Relaxed structures: I4/mmm Ba3In2O6(001) on C2/m Ga2O3(100)

2 cells of Ba3In2O6(001) on 2 of Ga2O3(100), with [110] along [001]; the film is strained by +2.5% and −2.1% in the plane and +0.0% along its normal. The learned potential PET-MAD placed the film on the substrate, for up to three pairs of terminations. DFT then relaxed up to 6 Å on each side of the interface, with the rest of the substrate held and the rest of the film rigid, and the same atoms of each slab alone.

The interface (18 Ba, 32 Ga, 12 In and 84 O atoms), relaxed in r2SCAN+rVV10:
146
Lattice="0 5.807 0 -6.0793 0 0 0 0 67.2" pbc="T T F"
O -4.562 1.219 6.522
O -1.522 1.219 6.522
O -4.56 4.522 6.541
O -1.52 4.522 6.541
Ga -3.042 5.777 6.799
Ga -0.002 5.777 6.799
Ga -4.56 2.866 7.4
Ga -1.52 2.866 7.4
O -3.04 2.854 8.462
O 0 2.854 8.462
O -3.04 5.8 8.69
O 0 5.8 8.69
Ga -4.559 5.769 9.705
Ga -1.52 5.769 9.705
Ga -3.042 2.958 10.411
Ga -0.002 2.958 10.411
O -4.561 4.153 10.546
O -1.522 4.153 10.546
O -4.561 1.573 10.615
O -1.521 1.573 10.615
O -3.04 2.749 12.434
O 0 2.749 12.434
O -3.04 0.141 12.522
O 0 0.141 12.522
Ga -4.559 1.353 12.602
Ga -1.52 1.353 12.602
Ga -3.04 4.341 13.41
Ga 0 4.341 13.41
O -4.559 4.299 14.449
O -1.52 4.299 14.449
O -4.559 1.485 14.532
O -1.52 1.485 14.532
Ga -3.04 1.442 15.571
Ga 0 1.442 15.571
Ga -4.559 4.431 16.379
Ga -1.52 4.431 16.379
O -3.04 3.035 16.547
O 0 3.035 16.547
O -3.04 5.643 16.459
O 0 5.643 16.459
O -4.559 4.206 18.375
O -1.52 4.206 18.375
O -4.559 1.599 18.463
O -1.52 1.599 18.463
Ga -3.04 2.811 18.544
Ga 0 2.811 18.544
Ga -4.559 5.799 19.351
Ga -1.52 5.799 19.351
O -3.04 5.756 20.39
O 0 5.756 20.39
O -3.04 2.943 20.474
O 0 2.943 20.474
Ga -4.559 2.9 21.513
Ga -1.52 2.9 21.513
Ga -3.04 0.081 22.32
Ga 0 0.081 22.32
O -4.559 1.293 22.4
O -1.52 1.293 22.4
O -4.559 4.492 22.488
O -1.52 4.492 22.488
O -6.067 5.662 24.311
O -3.055 5.661 24.314
O -6.066 3.069 24.382
O -3.054 3.079 24.396
Ga -4.565 4.283 24.497
Ga -1.516 4.261 24.479
Ga -3.107 1.461 25.246
Ga -6.013 1.461 25.251
O -1.521 1.431 26.16
O -4.559 1.432 26.363
O -1.503 4.374 26.414
O -4.576 4.381 26.459
Ga -3.02 4.369 27.438
Ga -0.021 4.366 27.512
Ga -1.526 1.474 27.975
O -2.99 0.172 28.398
O -0.048 0.19 28.422
O -0.038 2.728 28.411
O -3.002 2.752 28.39
Ga -4.549 1.442 28.508
O -4.491 1.422 30.483
Ba -4.156 4.283 30.744
O -1.566 4.395 30.671
Ba -1.266 1.305 30.997
In -4.375 1.379 32.62
In -1.32 4.266 32.662
O -5.905 2.799 33.033
O -2.875 2.815 33.02
O -5.897 5.754 33.017
O -2.874 5.753 33.051
Ba -4.384 4.28 34.812
Ba -1.35 1.373 34.855
O -5.907 2.827 36.634
O -2.868 2.826 36.634
O -5.908 5.729 36.634
O -2.868 5.73 36.634
In -4.388 1.374 37.025
In -1.348 4.277 37.025
Ba -1.349 1.375 38.77
Ba -4.388 4.278 38.77
O -4.389 1.374 39.108
O -1.35 4.277 39.108
O -1.348 1.372 41.317
O -4.388 4.275 41.317
Ba -4.389 1.375 41.654
Ba -1.349 4.278 41.654
In -1.349 1.373 43.399
In -4.389 4.277 43.399
O -5.909 2.826 43.79
O -2.867 2.826 43.79
O -5.907 5.73 43.79
O -2.869 5.73 43.79
Ba -4.389 1.375 45.596
Ba -1.349 4.278 45.596
O -5.908 2.826 47.404
O -2.868 2.827 47.403
O -5.907 5.73 47.403
O -2.868 5.729 47.404
In -1.348 1.374 47.795
In -4.388 4.277 47.795
Ba -4.388 1.375 49.54
Ba -1.349 4.278 49.54
O -1.35 1.374 49.877
O -4.389 4.277 49.877
O -4.388 1.372 52.087
O -1.348 4.275 52.087
Ba -1.349 1.375 52.423
Ba -4.389 4.278 52.423
In -4.389 1.373 54.169
In -1.349 4.277 54.169
O -5.907 2.826 54.559
O -2.869 2.826 54.56
O -5.909 5.73 54.56
O -2.867 5.73 54.559
Ba -1.35 1.375 56.371
Ba -4.39 4.278 56.371
O -5.909 2.826 58.181
O -2.866 2.828 58.179
O -5.905 5.731 58.179
O -2.869 5.729 58.181
In -4.385 1.377 58.575
In -1.346 4.28 58.575
Ba -1.344 1.375 60.313
Ba -4.384 4.279 60.313
O -4.389 1.38 60.634
O -1.349 4.284 60.634

The strained slab of I4/mmm Ba3In2O6(001) alone (18 Ba, 12 In and 36 O atoms), relaxed in r2SCAN+rVV10:
66
Lattice="0 5.807 0 -6.0793 0 0 0 0 43.2" pbc="T T F"
O -4.136 1.381 6.584
O -1.598 4.271 6.585
Ba -1.468 1.367 6.898
Ba -4.254 4.266 6.89
In -4.389 1.368 8.627
In -1.343 4.271 8.628
O -5.909 2.817 8.969
O -5.905 5.723 8.965
O -2.867 2.821 9.072
O -2.865 5.724 9.068
Ba -1.349 1.367 10.832
Ba -4.388 4.271 10.83
O -5.91 2.819 12.633
O -2.871 2.818 12.634
O -5.91 5.722 12.634
O -2.87 5.723 12.633
In -4.39 1.366 13.025
In -1.351 4.269 13.025
Ba -1.351 1.367 14.77
Ba -4.391 4.271 14.77
O -4.392 1.366 15.107
O -1.352 4.27 15.107
O -1.351 1.364 17.317
O -4.391 4.268 17.317
Ba -4.391 1.367 17.653
Ba -1.352 4.27 17.653
In -1.351 1.365 19.399
In -4.391 4.269 19.399
O -5.912 2.818 19.79
O -2.87 2.818 19.789
O -5.91 5.722 19.789
O -2.872 5.722 19.79
Ba -4.391 1.367 21.596
Ba -1.352 4.271 21.596
O -5.91 2.818 23.404
O -2.87 2.819 23.403
O -5.91 5.723 23.403
O -2.871 5.722 23.404
In -1.351 1.366 23.794
In -4.39 4.269 23.794
Ba -4.391 1.367 25.54
Ba -1.351 4.271 25.54
O -1.352 1.366 25.877
O -4.392 4.27 25.877
O -4.391 1.364 28.086
O -1.351 4.268 28.086
Ba -1.352 1.367 28.423
Ba -4.391 4.27 28.423
In -4.391 1.365 30.168
In -1.351 4.269 30.168
O -5.91 2.818 30.559
O -2.872 2.818 30.56
O -5.912 5.722 30.56
O -2.87 5.722 30.559
Ba -1.353 1.367 32.371
Ba -4.392 4.27 32.371
O -5.911 2.818 34.18
O -2.868 2.82 34.178
O -5.908 5.723 34.178
O -2.871 5.721 34.18
In -4.388 1.369 34.575
In -1.348 4.273 34.575
Ba -1.346 1.367 36.312
Ba -4.386 4.271 36.312
O -4.391 1.373 36.634
O -1.351 4.276 36.634
